Relaxed structures from a DFT study of the Σ11 (77-1)/(-5-57)[1-10] asymmetric tilt grain boundary in fcc Rh

They can include metastable forms and reference structures, such as a clean host or a free molecule. Learned potentials proposed many of the starting structures, and made any amorphous part.

One form of the boundary (Rh65), relaxed in r2SCAN:
65
Lattice="2.6874 0 0 -1.3437 13.3699 -0.0037 0 4.8694 25.344" pbc="T T T"
Rh 0 1.893 0.25
Rh 0 5.677 0.567
Rh 0 9.448 0.917
Rh 0 13.248 1.328
Rh 1.344 3.663 1.754
Rh 1.344 7.395 2.111
Rh 1.344 11.229 2.395
Rh 0 1.625 2.913
Rh 0 5.394 3.278
Rh 0 9.159 3.574
Rh 0 13.026 4.016
Rh 1.344 3.274 4.489
Rh 1.344 7.232 4.835
Rh 1.344 10.953 4.918
Rh 0 5.094 5.823
Rh 0 1.364 5.857
Rh 0 12.443 6.603
Rh 1.344 9.928 7.085
Rh 0 7.698 7.168
Rh 0 3.218 7.924
Rh 1.344 5.501 7.932
Rh 0 14.36 8.335
Rh 1.344 12.002 8.841
Rh 0 9.705 9.29
Rh 1.344 7.424 9.621
Rh 0 5.097 10.128
Rh 1.344 2.826 10.335
Rh 1.344 13.923 10.652
Rh 0 11.608 11.124
Rh 1.344 9.3 11.546
Rh 0 7.015 11.93
Rh 1.344 4.718 12.395
Rh 1.344 15.801 12.669
Rh 0 13.515 12.95
Rh 1.344 11.217 13.415
Rh 0 8.932 13.8
Rh 1.344 6.625 14.221
Rh 0 4.309 14.693
Rh 0 15.406 15.01
Rh 1.344 13.135 15.217
Rh 0 10.809 15.724
Rh 1.344 8.527 16.055
Rh 0 6.23 16.504
Rh 1.344 3.872 17.01
Rh 0 12.732 17.413
Rh 1.344 15.014 17.422
Rh 1.344 10.534 18.178
Rh 0 8.304 18.26
Rh 1.344 5.789 18.742
Rh 1.344 13.139 19.522
Rh 1.344 16.868 19.489
Rh 0 7.279 20.428
Rh 0 11 20.511
Rh 0 14.958 20.857
Rh 1.344 5.207 21.329
Rh 1.344 9.073 21.772
Rh 1.344 12.839 22.067
Rh 1.344 16.607 22.432
Rh 0 7.003 22.95
Rh 0 10.837 23.235
Rh 0 14.569 23.591
Rh 1.344 4.984 24.018
Rh 1.344 8.785 24.429
Rh 1.344 12.555 24.778
Rh 1.344 16.339 25.095

One form of the boundary (Rh63), relaxed in r2SCAN:
63
Lattice="2.6874 0 0 -1.3437 13.3699 0.0078 -1.3437 -3.8203 24.5764" pbc="T T T"
Rh 1.344 1.893 0.247
Rh 1.344 5.678 0.565
Rh 1.344 9.447 0.922
Rh 0 -0.124 1.327
Rh 0 3.663 1.748
Rh 0 7.399 2.113
Rh 0 11.227 2.399
Rh 1.344 1.621 2.907
Rh 1.344 5.398 3.273
Rh 1.344 9.161 3.583
Rh 0 -0.345 4.018
Rh 0 3.273 4.471
Rh 0 7.233 4.845
Rh 0 10.954 4.928
Rh 1.344 5.086 5.806
Rh 1.344 1.381 5.856
Rh 0 -0.911 6.611
Rh 0 9.999 7.135
Rh 1.344 7.778 7.165
Rh 1.344 3.274 7.892
Rh 0 5.589 7.893
Rh 0 1.04 8.321
Rh 1.344 -1.315 8.859
Rh -1.344 9.747 9.346
Rh 0 7.478 9.653
Rh 1.344 5.176 10.069
Rh 0 2.889 10.277
Rh 1.344 0.604 10.649
Rh 0 -1.713 11.131
Rh 0 9.356 11.628
Rh -1.344 7.078 11.994
Rh 0 4.782 12.289
Rh 1.344 2.486 12.585
Rh 0 0.208 12.95
Rh 0 11.277 13.448
Rh -1.344 8.96 13.93
Rh 0 6.675 14.302
Rh -1.344 4.388 14.51
Rh 0 2.086 14.925
Rh 1.344 -0.183 15.232
Rh -1.344 10.879 15.72
Rh 0 8.524 16.258
Rh 0 3.975 16.686
Rh -1.344 6.29 16.686
Rh 0 -0.435 17.444
Rh -1.344 1.786 17.413
Rh 0 10.475 17.968
Rh -1.344 8.183 18.723
Rh -1.344 4.478 18.772
Rh 0 -1.39 19.651
Rh 0 2.331 19.733
Rh 0 6.291 20.107
Rh 0 9.909 20.561
Rh -1.344 0.402 20.995
Rh -1.344 4.166 21.306
Rh -1.344 7.943 21.672
Rh 0 -1.663 22.179
Rh 0 2.165 22.466
Rh 0 5.901 22.831
Rh 0 9.688 23.252
Rh -1.344 0.117 23.657
Rh -1.344 3.886 24.013
Rh -1.344 7.671 24.332

One form of the boundary (Rh65), relaxed in r2SCAN:
65
Lattice="2.6874 0 0 -1.3437 13.3699 0.0019 0 6.712 25.3246" pbc="T T T"
Rh 1.344 1.872 0.188
Rh 1.344 5.66 0.545
Rh 1.344 9.479 0.981
Rh 1.344 13.237 1.36
Rh 0 3.633 1.687
Rh 0 7.418 2.082
Rh 0 11.239 2.489
Rh 1.344 1.612 2.883
Rh 1.344 5.402 3.212
Rh 1.344 9.119 3.622
Rh 1.344 13.058 4.137
Rh 0 3.416 4.293
Rh 0 7.1 4.771
Rh 0 10.873 5.046
Rh 1.344 5.054 5.93
Rh 0 2.027 6.244
Rh 1.344 8.722 6.377
Rh 0 13.204 6.53
Rh 1.344 11.049 7.223
Rh 0 6.784 7.501
Rh 0 4.105 8.015
Rh 0 15.215 8.496
Rh 1.344 12.949 8.943
Rh 1.344 8.323 9.327
Rh 0 10.632 9.362
Rh 0 6.034 9.952
Rh 1.344 3.762 10.339
Rh 1.344 14.841 10.809
Rh 0 12.542 11.245
Rh 1.344 10.24 11.558
Rh 0 7.957 11.775
Rh 1.344 5.648 12.221
Rh 0 3.358 12.662
Rh 0 14.437 13.102
Rh 1.344 12.129 13.549
Rh 0 9.845 13.766
Rh 1.344 7.543 14.079
Rh 0 5.244 14.515
Rh 0 16.323 14.985
Rh 1.344 14.052 15.371
Rh 1.344 9.454 15.962
Rh 0 11.762 15.997
Rh 0 7.137 16.381
Rh 1.344 4.871 16.828
Rh 1.344 15.98 17.308
Rh 1.344 13.302 17.823
Rh 0 9.037 18.101
Rh 1.344 6.881 18.794
Rh 0 11.363 18.947
Rh 1.344 18.058 19.08
Rh 0 15.032 19.394
Rh 1.344 9.212 20.278
Rh 1.344 12.985 20.552
Rh 1.344 16.67 21.031
Rh 0 7.028 21.186
Rh 0 10.966 21.701
Rh 0 14.684 22.112
Rh 0 18.474 22.441
Rh 1.344 8.847 22.835
Rh 1.344 12.668 23.242
Rh 1.344 16.452 23.637
Rh 0 6.848 23.963
Rh 0 10.607 24.342
Rh 0 14.425 24.778
Rh 0 18.213 25.136

One form of the boundary (Rh65), relaxed in r2SCAN:
65
Lattice="2.6874 0 0 -1.3437 13.3699 0 -1.3437 -3.1581 25.3248" pbc="T T T"
Rh 1.344 1.89 0.141
Rh 1.344 5.661 0.547
Rh 1.344 9.452 0.987
Rh 0 -0.146 1.362
Rh 0 3.685 1.685
Rh 0 7.385 2.096
Rh 0 11.221 2.533
Rh 1.344 1.658 2.73
Rh 1.344 5.402 3.271
Rh 1.344 9.095 3.597
Rh 0 3.363 4.367
Rh 0 0.672 4.68
Rh -1.344 11.543 4.802
Rh 0 7.041 4.896
Rh 0 9.426 5.814
Rh 1.344 5.017 5.988
Rh 1.344 2.263 6.358
Rh 1.344 -0.299 6.729
Rh -1.344 10.933 7.432
Rh 1.344 8.256 7.771
Rh 0 5.987 8.05
Rh 1.344 3.698 8.413
Rh 0 1.31 8.607
Rh 1.344 -1.017 9.264
Rh -1.344 10.032 9.778
Rh 0 7.781 10.049
Rh 1.344 5.514 10.382
Rh 0 3.213 10.663
Rh 1.344 0.932 11.021
Rh 0 -1.39 11.525
Rh 0 9.672 12.012
Rh -1.344 7.399 12.372
Rh 0 5.106 12.662
Rh 1.344 2.812 12.953
Rh 0 0.54 13.313
Rh 0 11.601 13.8
Rh -1.344 9.28 14.304
Rh 0 6.999 14.662
Rh -1.344 4.697 14.943
Rh 0 2.43 15.276
Rh 1.344 0.179 15.547
Rh -1.344 11.229 16.06
Rh 0 8.902 16.718
Rh -1.344 6.513 16.911
Rh 0 4.225 17.275
Rh -1.344 1.956 17.554
Rh 1.344 -0.721 17.893
Rh -1.344 10.51 18.596
Rh -1.344 7.949 18.967
Rh -1.344 5.194 19.337
Rh 0 0.785 19.511
Rh 0 3.17 20.428
Rh 1.344 -1.331 20.523
Rh 0 9.54 20.645
Rh 0 6.848 20.958
Rh -1.344 1.117 21.728
Rh -1.344 4.81 22.054
Rh -1.344 8.554 22.595
Rh 0 -1.01 22.792
Rh 0 2.826 23.228
Rh 0 6.526 23.64
Rh 0 10.358 23.963
Rh -1.344 0.759 24.338
Rh -1.344 4.551 24.778
Rh -1.344 8.322 25.184

One form of the boundary (Rh64), relaxed in r2SCAN:
64
Lattice="2.6874 0 0 -1.3437 13.3699 0.0029 1.3437 -4.8473 24.9697" pbc="T T T"
Rh 0.672 8.569 0.177
Rh 0.672 12.348 0.607
Rh 2.016 2.785 0.916
Rh 2.016 6.559 1.341
Rh -0.672 10.301 1.755
Rh 0.672 0.774 2.032
Rh 0.672 4.524 2.483
Rh 0.672 8.286 2.881
Rh 0.672 12.06 3.259
Rh 2.016 2.588 3.632
Rh 2.016 6.16 4.058
Rh -0.672 10.098 4.475
Rh 0.672 0.527 4.552
Rh 0.672 7.941 5.422
Rh 0.672 4.323 5.509
Rh 2.016 2.04 6.233
Rh 0.672 -0.431 6.745
Rh 0.672 10.716 6.765
Rh 2.016 8.515 7.494
Rh 0.672 6.202 7.564
Rh 2.016 3.969 7.98
Rh 0.672 1.634 8.487
Rh 2.016 -0.666 8.94
Rh -0.672 10.419 9.218
Rh 0.672 8.087 9.682
Rh 2.016 5.806 9.956
Rh 0.672 3.529 10.335
Rh 2.016 1.235 10.768
Rh 0.672 -1.082 11.19
Rh 0.672 10.004 11.518
Rh 2.016 7.69 11.927
Rh 0.672 5.406 12.287
Rh 2.016 3.122 12.684
Rh 0.672 0.838 13.043
Rh 2.016 -1.476 13.453
Rh 2.016 9.61 13.781
Rh 0.672 7.292 14.202
Rh 2.016 4.999 14.636
Rh 0.672 2.722 15.015
Rh 2.016 0.441 15.288
Rh 3.359 -1.891 15.753
Rh 0.672 9.194 16.031
Rh 2.016 6.894 16.484
Rh 0.672 4.559 16.99
Rh 2.016 2.326 17.407
Rh 0.672 0.013 17.476
Rh 2.016 -2.188 18.206
Rh 2.016 8.959 18.226
Rh 0.672 6.488 18.738
Rh 2.016 0.587 19.549
Rh 2.016 4.205 19.462
Rh 2.016 8.001 20.419
Rh 3.359 -1.57 20.496
Rh 0.672 2.368 20.913
Rh 0.672 5.94 21.339
Rh 2.016 -3.532 21.712
Rh 2.016 0.242 22.09
Rh 2.016 4.004 22.488
Rh 2.016 7.754 22.939
Rh 3.359 -1.773 23.215
Rh 0.672 1.969 23.629
Rh 0.672 5.743 24.054
Rh 2.016 -3.82 24.363
Rh 2.016 -0.041 24.794
